Relaxed crystal structures

FeGaSi (Fddd), relaxed in r2SCAN:
{"group": "Fddd", "origin": 2, "cell": {"a": 4.953, "b": 8.439, "c": 15.273}, "sites": [["Fe", "16g", 0.125, 0.125, 0.2546], ["Ga", "16g", 0.125, 0.125, 0.5376], ["Si", "16f", 0.125, 0.2813, 0.125]]}

FeAlGe (Fddd), relaxed in r2SCAN:
{"group": "Fddd", "origin": 2, "cell": {"a": 5.003, "b": 8.601, "c": 15.884}, "sites": [["Fe", "16g", 0.125, 0.125, 0.2527], ["Al", "16g", 0.125, 0.125, 0.5344], ["Ge", "16f", 0.125, 0.2889, 0.125]]}

FeGaSn (Fddd), relaxed in r2SCAN:
{"group": "Fddd", "origin": 2, "cell": {"a": 5.119, "b": 8.948, "c": 18.835}, "sites": [["Fe", "16g", 0.125, 0.125, 0.2513], ["Ga", "16g", 0.125, 0.125, 0.5162], ["Sn", "16f", 0.125, 0.2892, 0.125]]}

FeInSn (Fddd), relaxed in r2SCAN:
{"group": "Fddd", "origin": 2, "cell": {"a": 5.562, "b": 9.368, "c": 17.991}, "sites": [["Fe", "16g", 0.125, 0.125, 0.2527], ["In", "16g", 0.125, 0.125, 0.5368], ["Sn", "16f", 0.125, 0.2906, 0.125]]}

FeAlSi (Fddd), relaxed in r2SCAN:
{"group": "Fddd", "origin": 2, "cell": {"a": 4.885, "b": 8.428, "c": 15.287}, "sites": [["Fe", "16g", 0.125, 0.125, 0.2536], ["Al", "16g", 0.125, 0.125, 0.5346], ["Si", "16f", 0.125, 0.282, 0.125]]}
